Relaxed point defects in SiC (P63mc)

Each is one defect in a periodic cell, named by the atoms that it adds and removes. Nearby atoms may have rearranged, and its site needn't be the most stable one. Unless it was free, the lattice is the bulk crystal's, which may come from another functional.

Cr in place of one Si atom (C114CrSi113, charge +1, atomic moments summing to 1 μB), relaxed in r2SCAN:
228
Lattice="10.7748 7.9982 0 -1.5393 13.3303 0 3.0785 0 15.1064" pbc="T T T"
C -0.016 1.792 0.641
C 1.537 4.437 0.627
C 4.62 4.445 0.624
C -0.002 7.104 0.624
C 3.075 7.108 0.625
C 6.154 7.114 0.626
C 9.216 7.117 0.64
C 1.54 9.773 0.625
C 4.614 9.778 0.625
C 7.69 9.781 0.625
C 0.02 12.428 0.614
C 3.08 12.444 0.626
C 6.153 12.442 0.624
C 9.231 12.443 0.625
C 1.543 15.111 0.628
C 4.62 15.112 0.625
C 7.695 15.107 0.625
C 6.159 17.782 0.627
C 9.233 17.768 0.627
Si 1.541 4.442 2.518
Si 4.62 4.446 2.513
Si -0.001 7.105 2.513
Si 3.077 7.108 2.514
Si 6.154 7.113 2.515
Si 9.239 7.11 2.545
Si 1.538 9.771 2.514
Si 4.614 9.778 2.513
Si 7.691 9.779 2.518
Si 10.777 9.772 2.545
Si -0.007 12.445 2.536
Si 3.08 12.445 2.514
Si 6.155 12.443 2.513
Si 9.234 12.441 2.515
Si 1.546 15.111 2.519
Si 4.62 15.11 2.514
Si 7.696 15.106 2.514
Si 6.159 17.775 2.518
Si 9.235 17.766 2.519
C 1.544 0.888 3.146
C 3.081 3.556 3.141
C 1.539 6.218 3.139
C 4.618 6.222 3.139
C 7.694 6.223 3.143
C 0 8.884 3.14
C 3.077 8.887 3.139
C 6.155 8.889 3.139
C 9.233 8.888 3.148
C 1.537 11.553 3.136
C 4.616 11.554 3.14
C 7.695 11.554 3.139
C 10.775 11.553 3.144
C 3.08 14.22 3.141
C 6.157 14.22 3.14
C 9.235 14.217 3.139
C 4.62 16.888 3.139
C 7.695 16.884 3.141
C 9.237 19.547 3.146
Si 1.543 0.889 5.042
Si 3.081 3.555 5.032
Si 1.539 6.22 5.029
Si 4.618 6.221 5.029
Si 7.696 6.221 5.037
Si 0 8.885 5.031
Si 3.078 8.886 5.029
Si 6.156 8.888 5.03
Si 9.235 8.887 5.042
Si 1.537 11.553 5.036
Si 4.618 11.553 5.03
Si 7.696 11.553 5.031
Si 10.776 11.552 5.038
Si 3.08 14.219 5.032
Si 6.158 14.218 5.029
Si 9.236 14.218 5.029
Si 4.618 16.885 5.03
Si 7.696 16.883 5.031
Si 9.237 19.547 5.042
C 1.542 2.665 5.657
C 4.619 2.665 5.655
C 3.079 5.332 5.653
C 6.157 5.332 5.653
C 1.539 7.997 5.653
C 4.618 7.999 5.652
C 7.696 7.999 5.655
C 10.777 7.996 5.658
C 0.001 10.662 5.658
C 3.078 10.664 5.653
C 6.157 10.665 5.654
C 9.236 10.664 5.657
C 1.541 13.33 5.659
C 4.619 13.33 5.655
C 7.697 13.33 5.652
C 10.775 13.33 5.654
C 6.157 15.995 5.653
C 9.236 15.995 5.654
C 7.696 18.661 5.656
Si 4.617 2.667 7.549
Si 3.078 5.335 7.547
Si 6.155 5.332 7.548
Si 1.539 8 7.547
Si 4.618 8 7.545
Si 7.696 7.999 7.55
Si 3.078 10.666 7.549
Si 6.159 10.665 7.548
Si 4.618 13.331 7.548
Si 7.697 13.331 7.546
Si 10.775 13.332 7.548
Si 6.155 15.997 7.547
Si 9.234 15.997 7.548
Si 1.54 2.668 7.552
Si 10.776 7.998 7.554
Si 9.237 10.665 7.551
Si 1.541 13.33 7.554
Si 7.694 18.662 7.551
Si 10.776 18.662 7.553
C 3.079 3.557 8.181
C 6.156 3.556 8.179
C 1.539 6.223 8.177
C 4.617 6.223 8.177
C 7.694 6.221 8.179
C 3.079 8.888 8.177
C 6.157 8.887 8.178
C 9.236 8.887 8.18
C 12.315 8.888 8.184
C 1.54 11.553 8.185
C 4.618 11.554 8.18
C 7.697 11.554 8.179
C 10.776 11.555 8.18
C 3.079 14.22 8.184
C 6.157 14.219 8.178
C 9.235 14.22 8.178
C 7.694 16.884 8.179
C 10.774 16.885 8.179
C 9.235 19.551 8.182
Si 3.077 3.562 10.066
Si 6.154 3.557 10.065
Si 1.538 6.226 10.063
Si 4.616 6.224 10.063
Si 7.693 6.22 10.064
Si 3.079 8.888 10.063
Si 6.159 8.887 10.064
Si 9.235 8.887 10.066
Si 12.313 8.888 10.07
Si 4.623 11.55 10.066
Si 1.538 11.551 10.07
Si 7.699 11.552 10.064
Si 10.775 11.556 10.066
Si 3.079 14.222 10.068
Si 6.157 14.219 10.063
Si 9.234 14.221 10.064
Si 7.692 16.885 10.064
Si 10.772 16.886 10.065
Si 9.229 19.548 10.068
C 3.079 1.78 10.698
C 4.617 4.447 10.694
C 7.693 4.444 10.693
C 3.078 7.112 10.692
C 6.155 7.11 10.693
C 9.232 7.109 10.692
C 1.538 9.775 10.693
C 4.619 9.774 10.693
C 7.697 9.776 10.693
C 10.775 9.777 10.692
C 3.078 12.443 10.699
C 6.159 12.442 10.693
C 9.236 12.444 10.692
C 12.313 12.447 10.691
C 4.618 15.109 10.693
C 7.694 15.108 10.692
C 10.773 15.11 10.692
C 9.231 17.772 10.694
C 10.773 20.44 10.699
Si 3.084 1.805 12.581
Si 7.694 4.445 12.578
Si 4.618 4.454 12.578
Si 3.076 7.111 12.578
Si 6.156 7.111 12.579
Si 9.227 7.109 12.576
Si 1.537 9.771 12.574
Si 4.624 9.77 12.577
Si 7.697 9.776 12.578
Si 10.77 9.78 12.573
Si 3.106 12.426 12.58
Si 6.165 12.439 12.577
Si 9.236 12.445 12.577
Si 12.311 12.452 12.575
Si 4.622 15.112 12.574
Si 7.695 15.109 12.578
Si 10.772 15.111 12.577
Si 9.226 17.771 12.578
Si 10.754 20.423 12.582
C 4.621 2.673 13.207
C 3.077 5.334 13.206
C 6.156 5.335 13.207
C 9.232 5.334 13.207
C 4.615 7.997 13.206
C 7.694 8 13.205
C 10.77 8 13.202
C 3.079 10.658 13.205
C 6.157 10.665 13.206
C 9.235 10.667 13.205
C 12.312 10.67 13.201
C 1.541 13.33 13.199
C 4.623 13.333 13.204
C 7.697 13.332 13.204
C 10.773 13.335 13.205
C 6.156 15.998 13.206
C 9.232 15.998 13.206
C 12.311 15.998 13.206
C 10.771 18.658 13.208
Cr 3.078 0.001 15.101
Si 4.638 2.669 15.091
Si 3.076 5.328 15.098
Si 6.161 5.332 15.098
Si 9.234 5.339 15.098
Si 4.615 7.991 15.097
Si 7.691 8.001 15.097
Si 10.754 8.015 15.087
Si 3.075 10.635 15.091
Si 6.156 10.665 15.097
Si 9.226 10.669 15.096
Si 12.291 10.675 15.086
Si 4.639 13.346 15.091
Si 7.698 13.336 15.095
Si 10.768 13.332 15.097
Si 6.164 16.002 15.098
Si 9.238 15.995 15.097
Si 12.313 15.986 15.099
Si 10.781 18.644 15.092
